Relaxed crystal structures

Ca7HgHf12O32 (Cm), relaxed in r2SCAN:
{"group": "Cm", "cell": {"a": 10.781, "b": 12.904, "c": 11.284, "beta": 110.96}, "sites": [["Ca", "2a", 0, 0, 0], ["Ca", "2a", 0.1538, 0, 0.4432], ["Ca", "2a", 0.5023, 0, 0.0016], ["Ca", "4b", 0.002, 0.2493, 0.5022], ["Ca", "4b", 0.154, 0.2502, 0.9409], ["Hg", "2a", 0.6508, 0, 0.4351], ["Hf", "2a", 0.0799, 0, 0.7236], ["Hf", "2a", 0.5778, 0, 0.7216], ["Hf", "4b", 0.0781, 0.2495, 0.2213], ["Hf", "4b", 0.3269, 0.1178, 0.2216], ["Hf", "4b", 0.3278, 0.3684, 0.7194], ["Hf", "4b", 0.3279, 0.3813, 0.222], ["Hf", "4b", 0.3287, 0.1321, 0.7224], ["O", "2a", 0.2855, 0, 0.8244], ["O", "2a", 0.292, 0, 0.3241], ["O", "2a", 0.3613, 0, 0.1184], ["O", "2a", 0.3718, 0, 0.621], ["O", "2a", 0.7843, 0, 0.822], ["O", "2a", 0.7976, 0, 0.3277], ["O", "2a", 0.86, 0, 0.1184], ["O", "2a", 0.8749, 0, 0.6222], ["O", "4b", 0.0252, 0.3582, 0.3325], ["O", "4b", 0.0264, 0.1098, 0.8319], ["O", "4b", 0.026, 0.1405, 0.3316], ["O", "4b", 0.0268, 0.3906, 0.8324], ["O", "4b", 0.1292, 0.1404, 0.1114], ["O", "4b", 0.1285, 0.3881, 0.614], ["O", "4b", 0.1296, 0.3598, 0.1127], ["O", "4b", 0.1307, 0.1095, 0.6128], ["O", "4b", 0.2837, 0.2496, 0.3226], ["O", "4b", 0.2963, 0.2507, 0.8257], ["O", "4b", 0.3613, 0.2494, 0.6176], ["O", "4b", 0.3716, 0.25, 0.1209]]}

Ca7Hf12SnO32 (Cm), relaxed in r2SCAN:
{"group": "Cm", "cell": {"a": 10.791, "b": 12.889, "c": 11.376, "beta": 110.83}, "sites": [["Ca", "2a", 0, 0, 0], ["Ca", "2a", 0.1546, 0, 0.4462], ["Ca", "2a", 0.5, 0, 0.0012], ["Ca", "4b", 0.0007, 0.2489, 0.5048], ["Ca", "4b", 0.1525, 0.2507, 0.9408], ["Hf", "2a", 0.0795, 0, 0.7269], ["Hf", "2a", 0.578, 0, 0.7255], ["Hf", "4b", 0.0775, 0.2493, 0.2212], ["Hf", "4b", 0.325, 0.118, 0.2212], ["Hf", "4b", 0.327, 0.3685, 0.7236], ["Hf", "4b", 0.3283, 0.132, 0.7249], ["Hf", "4b", 0.328, 0.3808, 0.2199], ["Sn", "2a", 0.6504, 0, 0.4283], ["O", "2a", 0.2845, 0, 0.8259], ["O", "2a", 0.2931, 0, 0.325], ["O", "2a", 0.3603, 0, 0.1196], ["O", "2a", 0.3719, 0, 0.6242], ["O", "2a", 0.7842, 0, 0.8254], ["O", "2a", 0.7942, 0, 0.3237], ["O", "2a", 0.8605, 0, 0.1181], ["O", "2a", 0.8765, 0, 0.6292], ["O", "4b", 0.0239, 0.3593, 0.3302], ["O", "4b", 0.0252, 0.1405, 0.3317], ["O", "4b", 0.0245, 0.3913, 0.8366], ["O", "4b", 0.0267, 0.1102, 0.8352], ["O", "4b", 0.1268, 0.384, 0.6251], ["O", "4b", 0.1284, 0.1402, 0.1125], ["O", "4b", 0.1294, 0.3599, 0.1141], ["O", "4b", 0.13, 0.1095, 0.6154], ["O", "4b", 0.2825, 0.25, 0.3221], ["O", "4b", 0.2983, 0.2497, 0.8298], ["O", "4b", 0.36, 0.2502, 0.6204], ["O", "4b", 0.3711, 0.2502, 0.1215]]}

Ca7PbHf12O32 (Cm), relaxed in r2SCAN:
{"group": "Cm", "cell": {"a": 10.796, "b": 12.916, "c": 11.376, "beta": 110.92}, "sites": [["Ca", "2a", 0, 0, 0], ["Ca", "2a", 0.1508, 0, 0.4424], ["Ca", "2a", 0.4983, 0, 0.0004], ["Ca", "4b", 0.1516, 0.2506, 0.9407], ["Ca", "4b", 0.4982, 0.252, 0.5016], ["Pb", "2a", 0.652, 0, 0.4356], ["Hf", "2a", 0.0778, 0, 0.7246], ["Hf", "2a", 0.5768, 0, 0.7248], ["Hf", "4b", 0.0758, 0.2503, 0.2196], ["Hf", "4b", 0.3234, 0.1184, 0.2203], ["Hf", "4b", 0.3264, 0.1318, 0.7222], ["Hf", "4b", 0.3265, 0.3679, 0.7242], ["Hf", "4b", 0.3277, 0.3814, 0.2177], ["O", "2a", 0.2827, 0, 0.8236], ["O", "2a", 0.2911, 0, 0.3235], ["O", "2a", 0.3603, 0, 0.1199], ["O", "2a", 0.3707, 0, 0.6225], ["O", "2a", 0.7829, 0, 0.8241], ["O", "2a", 0.8051, 0, 0.325], ["O", "2a", 0.8576, 0, 0.1134], ["O", "2a", 0.8738, 0, 0.6272], ["O", "4b", 0.0188, 0.3543, 0.3306], ["O", "4b", 0.0233, 0.391, 0.834], ["O", "4b", 0.0254, 0.1099, 0.8334], ["O", "4b", 0.0252, 0.1398, 0.3286], ["O", "4b", 0.1263, 0.3858, 0.621], ["O", "4b", 0.1269, 0.1411, 0.1104], ["O", "4b", 0.1281, 0.1093, 0.6133], ["O", "4b", 0.1278, 0.3614, 0.1131], ["O", "4b", 0.2807, 0.2514, 0.3203], ["O", "4b", 0.2958, 0.2491, 0.8276], ["O", "4b", 0.3585, 0.2506, 0.6192], ["O", "4b", 0.3691, 0.2498, 0.1188]]}

Ca7ZnHf12O32 (Cm), relaxed in r2SCAN:
{"group": "Cm", "cell": {"a": 10.783, "b": 12.851, "c": 11.282, "beta": 110.89}, "sites": [["Ca", "2a", 0, 0, 0], ["Ca", "2a", 0.1598, 0, 0.4515], ["Ca", "2a", 0.5047, 0, 0.002], ["Ca", "4b", 0.0069, 0.251, 0.5098], ["Ca", "4b", 0.1556, 0.2508, 0.9415], ["Zn", "2a", 0.6295, 0, 0.3764], ["Hf", "2a", 0.0821, 0, 0.7287], ["Hf", "2a", 0.5798, 0, 0.722], ["Hf", "4b", 0.082, 0.2489, 0.2258], ["Hf", "4b", 0.328, 0.37, 0.7189], ["Hf", "4b", 0.329, 0.1176, 0.2247], ["Hf", "4b", 0.3313, 0.3803, 0.2274], ["Hf", "4b", 0.3319, 0.1326, 0.7282], ["O", "2a", 0.2884, 0, 0.8296], ["O", "2a", 0.2952, 0, 0.328], ["O", "2a", 0.3637, 0, 0.1212], ["O", "2a", 0.3736, 0, 0.6247], ["O", "2a", 0.7865, 0, 0.8255], ["O", "2a", 0.787, 0, 0.3292], ["O", "2a", 0.8672, 0, 0.1278], ["O", "2a", 0.8791, 0, 0.6267], ["O", "4b", 0.0288, 0.1103, 0.8366], ["O", "4b", 0.0285, 0.1426, 0.3383], ["O", "4b", 0.0287, 0.3911, 0.8379], ["O", "4b", 0.0342, 0.3679, 0.3344], ["O", "4b", 0.1297, 0.3857, 0.6216], ["O", "4b", 0.1323, 0.14, 0.1165], ["O", "4b", 0.1336, 0.1099, 0.6175], ["O", "4b", 0.134, 0.3595, 0.1177], ["O", "4b", 0.2877, 0.2479, 0.3274], ["O", "4b", 0.3006, 0.2516, 0.8308], ["O", "4b", 0.3632, 0.2487, 0.6203], ["O", "4b", 0.3761, 0.2501, 0.1274]]}

Ca7CdHf12O32 (Cm), relaxed in r2SCAN:
{"group": "Cm", "cell": {"a": 10.764, "b": 12.894, "c": 11.263, "beta": 110.96}, "sites": [["Ca", "2a", 0, 0, 0], ["Ca", "2a", 0.1538, 0, 0.4422], ["Ca", "2a", 0.5023, 0, 0.0011], ["Ca", "4b", 0.0023, 0.2502, 0.5012], ["Ca", "4b", 0.1539, 0.25, 0.941], ["Cd", "2a", 0.6511, 0, 0.4373], ["Hf", "2a", 0.0787, 0, 0.7218], ["Hf", "2a", 0.5774, 0, 0.7199], ["Hf", "4b", 0.0776, 0.2496, 0.2213], ["Hf", "4b", 0.3274, 0.1177, 0.2213], ["Hf", "4b", 0.3275, 0.3684, 0.7185], ["Hf", "4b", 0.327, 0.3816, 0.2226], ["Hf", "4b", 0.3282, 0.1321, 0.7214], ["O", "2a", 0.2849, 0, 0.8232], ["O", "2a", 0.293, 0, 0.3245], ["O", "2a", 0.3599, 0, 0.1166], ["O", "2a", 0.3713, 0, 0.6196], ["O", "2a", 0.7838, 0, 0.8212], ["O", "2a", 0.7922, 0, 0.3267], ["O", "2a", 0.8602, 0, 0.1191], ["O", "2a", 0.8729, 0, 0.6191], ["O", "4b", 0.0254, 0.1408, 0.332], ["O", "4b", 0.0259, 0.1097, 0.8307], ["O", "4b", 0.0269, 0.3609, 0.3316], ["O", "4b", 0.0268, 0.3904, 0.8308], ["O", "4b", 0.129, 0.1403, 0.1112], ["O", "4b", 0.1292, 0.3593, 0.1114], ["O", "4b", 0.1291, 0.3902, 0.6098], ["O", "4b", 0.13, 0.1097, 0.6115], ["O", "4b", 0.2838, 0.2493, 0.3229], ["O", "4b", 0.295, 0.2508, 0.8244], ["O", "4b", 0.3611, 0.2493, 0.6164], ["O", "4b", 0.3713, 0.2501, 0.1207]]}

BaCa7Hf12O32 (Cm), relaxed in r2SCAN:
{"group": "Cm", "cell": {"a": 10.812, "b": 12.94, "c": 11.422, "beta": 110.94}, "sites": [["Ba", "2a", 0, 0, 0], ["Ca", "2a", 0.157, 0, 0.4345], ["Ca", "2a", 0.5055, 0, 0.9937], ["Ca", "2a", 0.6523, 0, 0.4336], ["Ca", "4b", 0.0022, 0.2492, 0.4935], ["Ca", "4b", 0.157, 0.2534, 0.9329], ["Hf", "2a", 0.0765, 0, 0.7077], ["Hf", "2a", 0.5763, 0, 0.7092], ["Hf", "4b", 0.0787, 0.2488, 0.2158], ["Hf", "4b", 0.3244, 0.3818, 0.2191], ["Hf", "4b", 0.3268, 0.3674, 0.7067], ["Hf", "4b", 0.3278, 0.1316, 0.7127], ["Hf", "4b", 0.3315, 0.1191, 0.2139], ["O", "2a", 0.2827, 0, 0.8111], ["O", "2a", 0.2913, 0, 0.3113], ["O", "2a", 0.3625, 0, 0.1109], ["O", "2a", 0.3713, 0, 0.6113], ["O", "2a", 0.7795, 0, 0.8037], ["O", "2a", 0.7976, 0, 0.3252], ["O", "2a", 0.8356, 0, 0.109], ["O", "2a", 0.8705, 0, 0.6086], ["O", "4b", 0.0261, 0.1363, 0.3199], ["O", "4b", 0.0262, 0.391, 0.8208], ["O", "4b", 0.0267, 0.1142, 0.8109], ["O", "4b", 0.0272, 0.358, 0.3248], ["O", "4b", 0.127, 0.361, 0.1087], ["O", "4b", 0.1277, 0.39, 0.5999], ["O", "4b", 0.1312, 0.1091, 0.6002], ["O", "4b", 0.1401, 0.1512, 0.1039], ["O", "4b", 0.2857, 0.2495, 0.3173], ["O", "4b", 0.2959, 0.2516, 0.814], ["O", "4b", 0.3579, 0.248, 0.606], ["O", "4b", 0.3744, 0.2537, 0.1152]]}

SrCa7Hf12O32 (Cm), relaxed in r2SCAN:
{"group": "Cm", "cell": {"a": 10.78, "b": 12.919, "c": 11.362, "beta": 110.95}, "sites": [["Sr", "2a", 0, 0, 0], ["Ca", "2a", 0.1545, 0, 0.4397], ["Ca", "2a", 0.5019, 0, 0.9985], ["Ca", "2a", 0.6521, 0, 0.4391], ["Ca", "4b", 0.0011, 0.2497, 0.4985], ["Ca", "4b", 0.1546, 0.2516, 0.9392], ["Hf", "2a", 0.0763, 0, 0.7158], ["Hf", "2a", 0.5764, 0, 0.717], ["Hf", "4b", 0.0772, 0.2497, 0.2199], ["Hf", "4b", 0.3264, 0.3677, 0.7153], ["Hf", "4b", 0.3256, 0.3819, 0.2218], ["Hf", "4b", 0.327, 0.1318, 0.7185], ["Hf", "4b", 0.3283, 0.1186, 0.2192], ["O", "2a", 0.2826, 0, 0.8184], ["O", "2a", 0.2923, 0, 0.3202], ["O", "2a", 0.3598, 0, 0.1154], ["O", "2a", 0.3706, 0, 0.6174], ["O", "2a", 0.7812, 0, 0.8149], ["O", "2a", 0.7953, 0, 0.3266], ["O", "2a", 0.85, 0, 0.1158], ["O", "2a", 0.8701, 0, 0.6158], ["O", "4b", 0.0255, 0.1391, 0.3277], ["O", "4b", 0.0254, 0.3907, 0.8277], ["O", "4b", 0.0257, 0.112, 0.8225], ["O", "4b", 0.0256, 0.3592, 0.3294], ["O", "4b", 0.1277, 0.3604, 0.1112], ["O", "4b", 0.1277, 0.3903, 0.6073], ["O", "4b", 0.1294, 0.1094, 0.6073], ["O", "4b", 0.1331, 0.1455, 0.1093], ["O", "4b", 0.2839, 0.2498, 0.3214], ["O", "4b", 0.2947, 0.2508, 0.8212], ["O", "4b", 0.3584, 0.249, 0.6131], ["O", "4b", 0.3718, 0.2515, 0.1191]]}
